Relaxed structures from a DFT study of these cases:
- the reaction BuPO3H2 → O2P(OH)Bu* + H* (by O-H scission; BuPO3H2 = butylphosphonic acid) on amorphous HfO2 with 6.7 OH per nm²
- the reaction OH* + BuPO3H2 → O2P(OH)Bu* + H2O (BuPO3H2 = butylphosphonic acid) on amorphous HfO2 with 6.7 OH per nm²
- the reaction BuPO3H2 → PC4H10O3* + H* (BuPO3H2 = butylphosphonic acid) on amorphous HfO2 with 6.7 OH per nm²
- butylphosphonic acid adsorbed on amorphous HfO2 with 6.7 OH per nm²

They can include metastable forms and reference structures, such as a clean host or a free molecule. Learned potentials proposed many of the starting structures, and made any amorphous part.

A slab (C4H25Hf28O66P), relaxed in r2SCAN+rVV10 with the first 49 atoms held:
124
Lattice="11.0452 0 0 -0.3012 10.8186 0 0 0 35" pbc="T T F"
H 3.936 6.808 6
O 4.146 7.474 6.655
H 0.503 1.544 7.021
H 2.618 3.776 7.006
O 1.034 0.885 7.479
O 1.971 3.436 7.627
H 6.892 8.544 7.691
O 1.544 9.102 7.87
O 9.528 8.735 8.066
Hf 3.057 7.979 8.209
H 4.377 10.627 8.22
O 2.018 6.307 8.3
O 4.565 9.685 8.312
O 6.901 8.256 8.61
Hf -0.088 9.996 8.558
O 10.165 4.413 8.75
Hf 2.333 1.742 8.914
O 4.261 1.958 8.916
Hf 1.026 4.792 8.981
H 6.879 6.044 8.958
O 9.872 0.572 9.287
O 6.962 5.309 9.578
O 7.57 2.533 9.751
Hf 8.725 8.243 9.782
O 1.72 0.124 9.932
Hf 5.617 9.168 10.042
O 1.548 3.061 10.13
Hf 8.717 4.309 10.109
O 3.958 7.954 10.117
Hf 5.618 2.347 10.356
O 9.403 6.454 10.39
O 10.53 9.066 10.431
O 5.564 0.263 10.567
Hf 8.797 1.012 10.78
O 7.66 9.826 10.836
O 0.983 5.385 10.872
O 5.046 4.194 10.951
O 6.887 7.56 10.973
O 9.74 2.813 11.216
Hf 6.206 5.764 11.69
O 1.466 8.172 11.661
Hf 0.732 10.249 11.7
Hf -0.152 6.857 11.828
Hf 0.517 3.438 11.92
O 7.726 4.499 11.956
O 4.279 2.08 12.061
O 6.846 1.814 12.203
Hf 3.387 7.977 12.179
O 5.192 9.052 12.168
O 9.967 0.164 12.255
O 0.986 1.479 12.335
O 4.177 6.116 12.33
Hf 5.165 0.299 12.636
O 10.285 5.041 12.589
O 2.802 10.175 12.551
Hf 4.024 4.002 12.759
O 9.411 8.113 12.781
Hf 7.374 8.663 12.777
O 2.089 3.858 13.154
O 6.798 6.851 13.524
O 6.685 10.447 13.506
Hf 7.468 3.128 13.596
O 5.763 4.263 13.618
O 0.461 9.915 13.727
O 0.412 6.876 13.888
Hf 10.777 1.065 13.977
O 8.85 1.727 14.234
O -0.083 3.153 14.205
O 3.032 8.117 14.24
O 4.413 0.205 14.522
Hf 10.208 5.166 14.568
Hf 10.151 8.619 14.724
Hf 2.26 10.104 14.748
O 8.299 4.601 14.873
H 5.773 4.963 14.887
O 7.962 8.79 14.864
O 3.185 5.187 14.973
Hf 7.913 0.15 15.148
O 1.561 1.227 15.07
O 6.556 1.89 15.082
Hf 1.823 3.307 15.142
O 3.873 2.871 15.322
Hf 1.918 6.819 15.334
O 9.637 10.54 15.39
O 9.474 6.864 15.537
Hf 7.397 6.783 15.568
O 0.739 5.057 15.785
O 5.818 5.372 15.835
O 1.002 8.613 15.851
Hf 4.959 1.317 16.116
H 8.458 3.869 16.289
Hf 4.145 4.611 16.68
O 6.256 8.034 16.704
O 3.116 10.68 16.706
O 6.216 10.703 16.679
H 6.106 9.719 16.835
O 2.964 6.421 17.147
O 2.31 3.608 17.243
O 8.709 3.599 17.23
H 5.841 7.575 17.442
O 7.893 5.977 17.525
H 2.514 10.725 17.454
O 5.091 2.846 17.557
H 1.63 4.196 17.593
H 3.122 7.013 17.885
H 10.871 5.736 17.999
H 5.85 3.049 18.144
H 0.769 8.236 18.165
P 8.176 4.68 18.258
O 4.92 5.411 18.619
H 9.473 7.602 18.802
H 5.835 4.912 18.871
O 6.966 4.133 19.007
C 10.641 5.819 19.067
C 0.461 8.203 19.212
C 9.512 4.854 19.449
H 4.347 5.359 19.389
C 10.319 7.271 19.411
H 0.214 9.224 19.511
H 9.887 3.836 19.594
H 0.504 5.524 19.609
H 1.314 7.88 19.82
H 9.06 5.155 20.398
H 9.988 7.317 20.456

A slab (C4H25Hf28O66P), relaxed in r2SCAN+rVV10 with the first 49 atoms held:
124
Lattice="11.0452 0 0 -0.3012 10.8186 0 0 0 35" pbc="T T F"
H 3.936 6.808 6
O 4.146 7.474 6.655
H 0.503 1.544 7.021
H 2.618 3.776 7.006
O 1.034 0.885 7.479
O 1.971 3.436 7.627
H 6.892 8.544 7.691
O 1.544 9.102 7.87
O 9.528 8.735 8.066
Hf 3.057 7.979 8.209
H 4.377 10.627 8.22
O 2.018 6.307 8.3
O 4.565 9.685 8.312
O 6.901 8.256 8.61
Hf -0.088 9.996 8.558
O 10.165 4.413 8.75
Hf 2.333 1.742 8.914
O 4.261 1.958 8.916
Hf 1.026 4.792 8.981
H 6.879 6.044 8.958
O 9.872 0.572 9.287
O 6.962 5.309 9.578
O 7.57 2.533 9.751
Hf 8.725 8.243 9.782
O 1.72 0.124 9.932
Hf 5.617 9.168 10.042
O 1.548 3.061 10.13
Hf 8.717 4.309 10.109
O 3.958 7.954 10.117
Hf 5.618 2.347 10.356
O 9.403 6.454 10.39
O 10.53 9.066 10.431
O 5.564 0.263 10.567
Hf 8.797 1.012 10.78
O 7.66 9.826 10.836
O 0.983 5.385 10.872
O 5.046 4.194 10.951
O 6.887 7.56 10.973
O 9.74 2.813 11.216
Hf 6.206 5.764 11.69
O 1.466 8.172 11.661
Hf 0.732 10.249 11.7
Hf -0.152 6.857 11.828
Hf 0.517 3.438 11.92
O 7.726 4.499 11.956
O 4.279 2.08 12.061
O 6.846 1.814 12.203
Hf 3.387 7.977 12.179
O 5.192 9.052 12.168
O 9.973 0.165 12.253
O 0.989 1.481 12.336
O 4.175 6.118 12.327
Hf 5.162 0.299 12.639
O 10.29 5.043 12.596
O 2.806 10.178 12.56
Hf 4.015 4.001 12.747
O 9.41 8.117 12.782
Hf 7.379 8.669 12.773
O 2.083 3.863 13.156
O 6.792 6.855 13.512
O 6.684 10.446 13.509
Hf 7.478 3.126 13.593
O 5.764 4.247 13.579
O 0.467 9.917 13.729
O 0.415 6.882 13.888
Hf 10.785 1.067 13.981
O 8.854 1.723 14.228
O -0.079 3.155 14.22
O 3.056 8.125 14.257
O 4.422 0.226 14.532
Hf 10.209 5.17 14.577
Hf 10.154 8.618 14.731
O 8.287 4.619 14.845
H 5.763 4.938 14.81
Hf 2.265 10.121 14.756
O 7.96 8.791 14.878
O 3.186 5.196 14.969
O 1.572 1.231 15.07
O 6.572 1.897 15.102
Hf 7.915 0.149 15.151
Hf 1.831 3.323 15.15
O 3.882 2.88 15.318
Hf 1.915 6.824 15.338
O 9.639 10.542 15.39
Hf 7.366 6.777 15.546
O 9.46 6.864 15.522
O 0.745 5.071 15.795
O 5.81 5.356 15.751
O 1.001 8.616 15.859
Hf 4.963 1.354 16.129
H 5.113 7.903 16.223
H 8.534 3.938 16.284
O 6.001 7.938 16.601
Hf 4.166 4.642 16.684
O 3.142 10.68 16.709
O 6.223 10.708 16.691
H 6.069 9.743 16.86
O 3.025 6.466 17.117
O 2.337 3.615 17.238
O 8.909 3.769 17.204
O 7.832 6.046 17.493
H 2.571 10.68 17.482
O 5.126 2.906 17.567
H 1.652 4.176 17.62
H 10.703 6.275 17.858
H 3.039 6.909 17.969
H 5.904 3.118 18.134
H 5.519 6.453 18.093
P 8.253 4.78 18.239
O 5.112 5.627 18.428
H 1.363 8.165 18.41
H 5.896 5.076 18.776
C 10.421 6.391 18.909
H 9.788 7.283 18.947
O 7.102 4.13 18.974
C 9.595 5.187 19.367
H 10.215 4.289 19.462
H 1.35 5.813 19.547
C 1.26 7.978 19.483
C 0.628 6.615 19.751
H 0.626 8.777 19.875
H 2.238 8.074 19.961
H 9.157 5.372 20.351
H 0.382 6.529 20.814

A slab (C4H25Hf28O66P), relaxed in r2SCAN+rVV10 with the first 49 atoms held:
124
Lattice="11.0452 0 0 -0.3012 10.8186 0 0 0 35" pbc="T T F"
H 3.936 6.808 6
O 4.146 7.474 6.655
H 0.503 1.544 7.021
H 2.618 3.776 7.006
O 1.034 0.885 7.479
O 1.971 3.436 7.627
H 6.892 8.544 7.691
O 1.544 9.102 7.87
O 9.528 8.735 8.066
Hf 3.057 7.979 8.209
H 4.377 10.627 8.22
O 2.018 6.307 8.3
O 4.565 9.685 8.312
O 6.901 8.256 8.61
Hf -0.088 9.996 8.558
O 10.165 4.413 8.75
Hf 2.333 1.742 8.914
O 4.261 1.958 8.916
Hf 1.026 4.792 8.981
H 6.879 6.044 8.958
O 9.872 0.572 9.287
O 6.962 5.309 9.578
O 7.57 2.533 9.751
Hf 8.725 8.243 9.782
O 1.72 0.124 9.932
Hf 5.617 9.168 10.042
O 1.548 3.061 10.13
Hf 8.717 4.309 10.109
O 3.958 7.954 10.117
Hf 5.618 2.347 10.356
O 9.403 6.454 10.39
O 10.53 9.066 10.431
O 5.564 0.263 10.567
Hf 8.797 1.012 10.78
O 7.66 9.826 10.836
O 0.983 5.385 10.872
O 5.046 4.194 10.951
O 6.887 7.56 10.973
O 9.74 2.813 11.216
Hf 6.206 5.764 11.69
O 1.466 8.172 11.661
Hf 0.732 10.249 11.7
Hf -0.152 6.857 11.828
Hf 0.517 3.438 11.92
O 7.726 4.499 11.956
O 4.279 2.08 12.061
O 6.846 1.814 12.203
Hf 3.387 7.977 12.179
O 5.192 9.052 12.168
O 9.975 0.175 12.25
O 0.997 1.489 12.345
O 4.177 6.122 12.338
Hf 5.152 0.296 12.641
O 10.282 5.044 12.597
O 2.796 10.193 12.554
Hf 4.033 3.976 12.806
O 9.407 8.112 12.819
Hf 7.378 8.681 12.758
O 2.073 3.96 13.145
O 6.773 6.868 13.461
O 6.71 10.457 13.494
Hf 7.48 3.135 13.564
O 5.807 4.301 13.583
O 0.454 9.916 13.729
O 0.417 6.865 13.907
Hf 10.785 1.07 13.982
O -0.063 3.158 14.202
O 3.02 8.129 14.248
O 8.859 1.746 14.254
O 4.472 0.095 14.544
Hf 10.27 5.154 14.581
H 5.735 5.018 14.843
Hf 10.173 8.618 14.761
Hf 2.261 10.104 14.762
O 8.301 4.681 14.88
O 7.885 8.738 14.915
O 6.543 1.895 15.017
O 3.881 2.841 14.988
O 3.218 5.251 15.039
Hf 7.892 0.174 15.15
O 1.552 1.231 15.076
Hf 1.871 3.328 15.12
Hf 7.499 6.684 15.396
Hf 1.935 6.816 15.373
O 9.599 10.524 15.364
O 9.523 6.837 15.589
O 0.776 5.036 15.814
O 5.832 5.454 15.764
O 0.99 8.647 15.854
Hf 4.887 1.446 16.018
H 8.452 3.781 16.303
O 3.101 10.801 16.707
O 6.535 0.069 16.75
Hf 4.215 4.797 16.824
O 8.824 3.303 17.095
O 2.464 3.539 17.178
O 2.921 6.521 17.2
H 6.087 10.077 17.249
H 2.774 0.127 17.422
O 5.12 2.963 17.437
O 7.191 7.087 17.353
H 10.406 1.453 17.513
H 1.76 4.029 17.621
H 6.363 6.779 17.777
H 0.085 10.013 17.797
H 5.91 3.12 18.032
H 3.059 6.993 18.024
H 8.223 6.147 18.086
O 8.905 5.477 18.447
H 9.47 9.987 18.373
C 10.706 1.122 18.511
P 8.503 3.968 18.501
O 4.998 5.658 18.456
C 10.458 10.42 18.555
H 0.664 1.536 18.682
O 7.092 3.726 18.931
H 5.659 5.118 18.92
H 8.747 1.293 19.402
H 10.688 3.656 19.36
H -0.254 10.066 19.535
C 9.755 1.693 19.56
C 9.709 3.229 19.594
H 10.069 1.335 20.545
H 9.437 3.592 20.589

A slab (C4H25Hf28O66P), relaxed in r2SCAN+rVV10 with the first 49 atoms held:
124
Lattice="11.0452 0 0 -0.3012 10.8186 0 0 0 35" pbc="T T F"
H 3.936 6.808 6
O 4.146 7.474 6.655
H 0.503 1.544 7.021
H 2.618 3.776 7.006
O 1.034 0.885 7.479
O 1.971 3.436 7.627
H 6.892 8.544 7.691
O 1.544 9.102 7.87
O 9.528 8.735 8.066
Hf 3.057 7.979 8.209
H 4.377 10.627 8.22
O 2.018 6.307 8.3
O 4.565 9.685 8.312
O 6.901 8.256 8.61
Hf -0.088 9.996 8.558
O 10.165 4.413 8.75
Hf 2.333 1.742 8.914
O 4.261 1.958 8.916
Hf 1.026 4.792 8.981
H 6.879 6.044 8.958
O 9.872 0.572 9.287
O 6.962 5.309 9.578
O 7.57 2.533 9.751
Hf 8.725 8.243 9.782
O 1.72 0.124 9.932
Hf 5.617 9.168 10.042
O 1.548 3.061 10.13
Hf 8.717 4.309 10.109
O 3.958 7.954 10.117
Hf 5.618 2.347 10.356
O 9.403 6.454 10.39
O 10.53 9.066 10.431
O 5.564 0.263 10.567
Hf 8.797 1.012 10.78
O 7.66 9.826 10.836
O 0.983 5.385 10.872
O 5.046 4.194 10.951
O 6.887 7.56 10.973
O 9.74 2.813 11.216
Hf 6.206 5.764 11.69
O 1.466 8.172 11.661
Hf 0.732 10.249 11.7
Hf -0.152 6.857 11.828
Hf 0.517 3.438 11.92
O 7.726 4.499 11.956
O 4.279 2.08 12.061
O 6.846 1.814 12.203
Hf 3.387 7.977 12.179
O 5.192 9.052 12.168
O 9.972 0.165 12.253
O 0.99 1.481 12.336
O 4.178 6.12 12.328
Hf 5.164 0.3 12.638
O 10.288 5.044 12.595
O 2.804 10.179 12.558
Hf 4.021 3.998 12.758
O 9.407 8.12 12.783
Hf 7.379 8.668 12.775
O 2.083 3.872 13.148
O 6.799 6.853 13.519
O 6.686 10.447 13.509
Hf 7.484 3.128 13.592
O 5.777 4.257 13.577
O 0.464 9.918 13.729
O 0.409 6.887 13.886
Hf 10.783 1.066 13.979
O 8.855 1.721 14.23
O -0.079 3.153 14.21
O 3.053 8.129 14.256
O 4.425 0.216 14.529
Hf 10.211 5.171 14.576
Hf 10.151 8.621 14.731
H 5.783 4.93 14.809
Hf 2.263 10.121 14.754
O 8.302 4.602 14.868
O 7.956 8.791 14.884
O 3.19 5.211 14.954
O 1.57 1.232 15.069
O 6.571 1.9 15.097
Hf 1.831 3.319 15.134
Hf 7.912 0.152 15.153
O 3.886 2.889 15.265
Hf 1.907 6.83 15.333
O 9.636 10.543 15.392
O 9.463 6.865 15.525
Hf 7.373 6.775 15.553
O 0.75 5.065 15.785
O 5.826 5.347 15.754
O 0.998 8.621 15.858
Hf 4.953 1.369 16.113
H 5.131 7.921 16.218
H 8.579 3.922 16.33
O 6.006 7.918 16.628
Hf 4.16 4.661 16.664
O 3.134 10.7 16.706
O 6.216 10.725 16.695
H 6.064 9.768 16.888
O 3.015 6.477 17.099
O 2.35 3.598 17.216
O 8.928 3.763 17.261
O 5.094 2.914 17.548
O 7.861 6.05 17.507
H 2.55 10.729 17.468
H 1.66 4.145 17.608
H 3.009 6.901 17.96
H 5.876 3.14 18.109
H 5.487 6.491 18.058
P 8.216 4.77 18.26
O 5.082 5.666 18.407
H 10.392 6.744 18.46
H 0.28 5.271 18.557
H 5.864 5.105 18.747
O 7.02 4.122 18.925
C 10.66 5.922 19.133
H 1.568 7.873 19.263
C 9.41 5.147 19.539
H 2.403 6.369 19.738
H 9.669 4.204 20.03
C 1.675 7.122 20.054
H 8.836 5.723 20.273
C 0.335 6.47 20.363
H 10.722 7.194 20.853
H 2.092 7.62 20.93
H 0.485 5.66 21.085

A slab (C4H25Hf28O66P), relaxed in r2SCAN+rVV10 with the first 49 atoms held:
124
Lattice="11.0452 0 0 -0.3012 10.8186 0 0 0 35" pbc="T T F"
H 3.936 6.808 6
O 4.146 7.474 6.655
H 0.503 1.544 7.021
H 2.618 3.776 7.006
O 1.034 0.885 7.479
O 1.971 3.436 7.627
H 6.892 8.544 7.691
O 1.544 9.102 7.87
O 9.528 8.735 8.066
Hf 3.057 7.979 8.209
H 4.377 10.627 8.22
O 2.018 6.307 8.3
O 4.565 9.685 8.312
O 6.901 8.256 8.61
Hf -0.088 9.996 8.558
O 10.165 4.413 8.75
Hf 2.333 1.742 8.914
O 4.261 1.958 8.916
Hf 1.026 4.792 8.981
H 6.879 6.044 8.958
O 9.872 0.572 9.287
O 6.962 5.309 9.578
O 7.57 2.533 9.751
Hf 8.725 8.243 9.782
O 1.72 0.124 9.932
Hf 5.617 9.168 10.042
O 1.548 3.061 10.13
Hf 8.717 4.309 10.109
O 3.958 7.954 10.117
Hf 5.618 2.347 10.356
O 9.403 6.454 10.39
O 10.53 9.066 10.431
O 5.564 0.263 10.567
Hf 8.797 1.012 10.78
O 7.66 9.826 10.836
O 0.983 5.385 10.872
O 5.046 4.194 10.951
O 6.887 7.56 10.973
O 9.74 2.813 11.216
Hf 6.206 5.764 11.69
O 1.466 8.172 11.661
Hf 0.732 10.249 11.7
Hf -0.152 6.857 11.828
Hf 0.517 3.438 11.92
O 7.726 4.499 11.956
O 4.279 2.08 12.061
O 6.846 1.814 12.203
Hf 3.387 7.977 12.179
O 5.192 9.052 12.168
O 9.979 0.18 12.23
O 1.009 1.494 12.344
O 4.181 6.126 12.355
O 2.796 10.169 12.534
Hf 5.198 0.3 12.637
O 10.286 5.052 12.591
Hf 4.036 3.954 12.809
O 9.388 8.101 12.786
Hf 7.358 8.725 12.774
O 2.07 4.011 13.157
O 6.75 6.888 13.463
Hf 7.477 3.13 13.608
O 5.8 4.305 13.614
O 6.681 10.464 13.584
O 0.462 9.891 13.71
O 0.394 6.878 13.928
Hf 10.759 1.066 13.959
O -0.077 3.16 14.174
O 8.841 1.74 14.309
O 2.964 8.146 14.28
O 4.379 0.204 14.482
Hf 10.24 5.135 14.572
Hf 10.117 8.577 14.714
Hf 2.239 10.123 14.718
O 8.286 4.7 14.81
O 3.853 2.881 14.907
H 5.766 4.932 14.908
O 7.91 8.714 14.892
O 1.515 1.253 15.073
O 6.546 1.936 15.135
Hf 1.854 3.33 15.1
O 3.209 5.334 15.117
O 9.622 10.477 15.224
Hf 7.907 0.189 15.313
Hf 7.469 6.657 15.342
Hf 1.872 6.848 15.41
O 9.484 6.802 15.595
O 0.754 5.016 15.829
O 5.862 5.394 15.835
O 0.909 8.682 15.93
Hf 4.812 1.455 15.987
O 5.892 10.72 16.571
O 3.316 0.001 16.688
Hf 4.175 4.895 16.854
H 5.655 9.853 16.915
O 2.55 3.49 17.164
O 6.951 7.517 17.159
H 0.174 9.711 17.188
H 2.622 0.2 17.326
O 2.852 6.566 17.265
O 8.707 0.362 17.375
O 5.153 3.039 17.445
H 6.106 3.158 17.536
H 8.004 8.261 17.621
H 1.838 3.852 17.704
H 6.355 7.042 17.767
O 8.967 8.72 17.836
O -0.209 10.333 17.871
H 2.986 7.066 18.073
P 9.285 10.204 18.123
O 4.982 5.8 18.494
H 5.522 5.267 19.083
H 7.316 0.266 19.725
C 9.093 10.543 19.869
H 9.762 0.74 20.041
H 7.291 9.385 20.054
C 7.634 10.394 20.306
H 9.744 9.859 20.421
H 7.45 1.966 21.65
C 7.419 10.64 21.798
H 6.377 10.409 22.038
H 9.087 1.491 22.102
C 8.031 1.247 22.233
H 8.029 9.935 22.373
H 7.791 1.4 23.286

A slab (C4H25Hf28O66P), relaxed in r2SCAN+rVV10 with the first 49 atoms held:
124
Lattice="11.0452 0 0 -0.3012 10.8186 0 0 0 35" pbc="T T F"
H 3.936 6.808 6
O 4.146 7.474 6.655
H 0.503 1.544 7.021
H 2.618 3.776 7.006
O 1.034 0.885 7.479
O 1.971 3.436 7.627
H 6.892 8.544 7.691
O 1.544 9.102 7.87
O 9.528 8.735 8.066
Hf 3.057 7.979 8.209
H 4.377 10.627 8.22
O 2.018 6.307 8.3
O 4.565 9.685 8.312
O 6.901 8.256 8.61
Hf -0.088 9.996 8.558
O 10.165 4.413 8.75
Hf 2.333 1.742 8.914
O 4.261 1.958 8.916
Hf 1.026 4.792 8.981
H 6.879 6.044 8.958
O 9.872 0.572 9.287
O 6.962 5.309 9.578
O 7.57 2.533 9.751
Hf 8.725 8.243 9.782
O 1.72 0.124 9.932
Hf 5.617 9.168 10.042
O 1.548 3.061 10.13
Hf 8.717 4.309 10.109
O 3.958 7.954 10.117
Hf 5.618 2.347 10.356
O 9.403 6.454 10.39
O 10.53 9.066 10.431
O 5.564 0.263 10.567
Hf 8.797 1.012 10.78
O 7.66 9.826 10.836
O 0.983 5.385 10.872
O 5.046 4.194 10.951
O 6.887 7.56 10.973
O 9.74 2.813 11.216
Hf 6.206 5.764 11.69
O 1.466 8.172 11.661
Hf 0.732 10.249 11.7
Hf -0.152 6.857 11.828
Hf 0.517 3.438 11.92
O 7.726 4.499 11.956
O 4.279 2.08 12.061
O 6.846 1.814 12.203
Hf 3.387 7.977 12.179
O 5.192 9.052 12.168
O 9.975 0.173 12.25
O 0.995 1.488 12.346
O 4.175 6.12 12.334
Hf 5.154 0.296 12.642
O 10.283 5.043 12.595
O 2.796 10.19 12.552
Hf 4.03 3.982 12.798
O 9.408 8.11 12.823
Hf 7.379 8.68 12.76
O 2.074 3.942 13.147
O 6.769 6.87 13.461
O 6.709 10.454 13.499
Hf 7.476 3.131 13.561
O 5.802 4.295 13.579
O 0.454 9.916 13.73
O 0.422 6.862 13.907
Hf 10.788 1.071 13.983
O 8.858 1.743 14.241
O -0.065 3.159 14.208
O 3.022 8.127 14.249
O 4.462 0.106 14.54
Hf 10.272 5.156 14.58
H 5.732 5.025 14.831
Hf 10.177 8.618 14.766
Hf 2.261 10.102 14.764
O 8.297 4.693 14.865
O 7.888 8.739 14.921
O 6.537 1.886 15.01
O 3.888 2.855 15.047
O 3.212 5.242 15.026
O 1.556 1.232 15.079
Hf 1.871 3.33 15.13
Hf 7.897 0.178 15.152
Hf 7.501 6.685 15.401
Hf 1.941 6.813 15.377
O 9.605 10.527 15.377
O 9.526 6.837 15.589
O 0.773 5.037 15.82
O 5.83 5.453 15.755
O 0.99 8.643 15.856
Hf 4.896 1.428 16.034
H 8.365 3.791 16.223
O 3.113 10.774 16.708
O 6.541 0.059 16.75
Hf 4.224 4.76 16.81
O 8.651 3.21 16.985
O 2.446 3.548 17.192
O 2.952 6.505 17.191
H 6.103 10.07 17.257
H 2.801 0.052 17.444
O 7.208 7.033 17.367
O 5.129 2.935 17.459
H 1.759 4.068 17.626
H 10.138 1.506 17.806
H 6.379 6.726 17.789
H 0.34 10.381 17.873
H 3.093 6.965 18.021
H 5.903 3.063 18.081
H 8.224 6.014 18.077
P 8.488 3.816 18.44
O 8.901 5.327 18.397
O 5.014 5.599 18.454
C 10.089 1.569 18.897
O 7.128 3.568 19.006
H 5.645 5.055 18.95
C 0.313 10.415 18.966
H 10.731 3.627 19.088
H 9.243 0.945 19.207
H 1.166 1.671 19.174
C 9.844 3.024 19.308
H 10.574 9.723 19.284
H 1.26 10.026 19.348
C 0.342 1.009 19.467
H 9.658 3.112 20.381
H 0.309 1.024 20.562

A slab (H14Hf28O63), relaxed in r2SCAN+rVV10 with the first 49 atoms held:
105
Lattice="11.0452 0 0 -0.3012 10.8186 0 0 0 35" pbc="T T F"
H 3.936 6.808 6
O 4.146 7.474 6.655
H 0.503 1.544 7.021
H 2.618 3.776 7.006
O 1.034 0.885 7.479
O 1.971 3.436 7.627
H 6.892 8.544 7.691
O 1.544 9.102 7.87
O 9.528 8.735 8.066
Hf 3.057 7.979 8.209
H 4.377 10.627 8.22
O 2.018 6.307 8.3
O 4.565 9.685 8.312
O 6.901 8.256 8.61
Hf -0.088 9.996 8.558
O 10.165 4.413 8.75
Hf 2.333 1.742 8.914
O 4.261 1.958 8.916
Hf 1.026 4.792 8.981
H 6.879 6.044 8.958
O 9.872 0.572 9.287
O 6.962 5.309 9.578
O 7.57 2.533 9.751
Hf 8.725 8.243 9.782
O 1.72 0.124 9.932
Hf 5.617 9.168 10.042
O 1.548 3.061 10.13
Hf 8.717 4.309 10.109
O 3.958 7.954 10.117
Hf 5.618 2.347 10.356
O 9.403 6.454 10.39
O 10.53 9.066 10.431
O 5.564 0.263 10.567
Hf 8.797 1.012 10.78
O 7.66 9.826 10.836
O 0.983 5.385 10.872
O 5.046 4.194 10.951
O 6.887 7.56 10.973
O 9.74 2.813 11.216
Hf 6.206 5.764 11.69
O 1.466 8.172 11.661
Hf 0.732 10.249 11.7
Hf -0.152 6.857 11.828
Hf 0.517 3.438 11.92
O 7.726 4.499 11.956
O 4.279 2.08 12.061
O 6.846 1.814 12.203
Hf 3.387 7.977 12.179
O 5.192 9.052 12.168
O 9.955 0.163 12.263
O 0.979 1.477 12.338
O 4.172 6.112 12.329
O 2.796 10.176 12.549
Hf 5.157 0.302 12.634
O 10.297 5.037 12.594
Hf 7.384 8.697 12.744
Hf 4.026 4.006 12.766
O 9.406 8.091 12.791
O 2.089 3.867 13.162
O 6.733 6.885 13.467
O 6.691 10.459 13.487
Hf 7.481 3.125 13.611
O 5.772 4.24 13.609
O 0.45 9.904 13.728
O 0.391 6.869 13.917
Hf 10.789 1.063 13.99
O -0.072 3.154 14.23
O 3.019 8.108 14.241
O 8.86 1.724 14.262
O 4.433 0.149 14.53
Hf 10.225 5.152 14.579
O 8.281 4.698 14.803
Hf 10.159 8.594 14.753
O 7.941 8.764 14.834
Hf 2.25 10.08 14.758
H 5.797 4.866 14.925
O 3.203 5.197 15.014
Hf 7.913 0.126 15.141
O 1.572 1.226 15.068
O 6.562 1.862 15.091
Hf 1.862 3.325 15.163
O 3.901 2.856 15.309
Hf 7.419 6.695 15.375
Hf 1.93 6.798 15.374
O 9.629 10.519 15.394
O 9.459 6.837 15.618
O 0.747 5.048 15.82
O 5.881 5.309 15.843
O 0.993 8.617 15.858
Hf 4.93 1.322 16.086
O 3.114 10.674 16.706
O 6.248 10.699 16.712
Hf 4.189 4.671 16.802
O 6.635 7.65 16.951
H 6.154 9.769 16.998
O 2.355 3.588 17.249
O 2.962 6.457 17.165
H 6.04 7.148 17.528
H 2.51 10.729 17.451
O 5.056 2.804 17.61
H 1.685 4.159 17.643
H 3.168 6.917 17.983
H 5.516 2.818 18.45
O 4.912 5.537 18.486
H 5.653 5.218 19.002
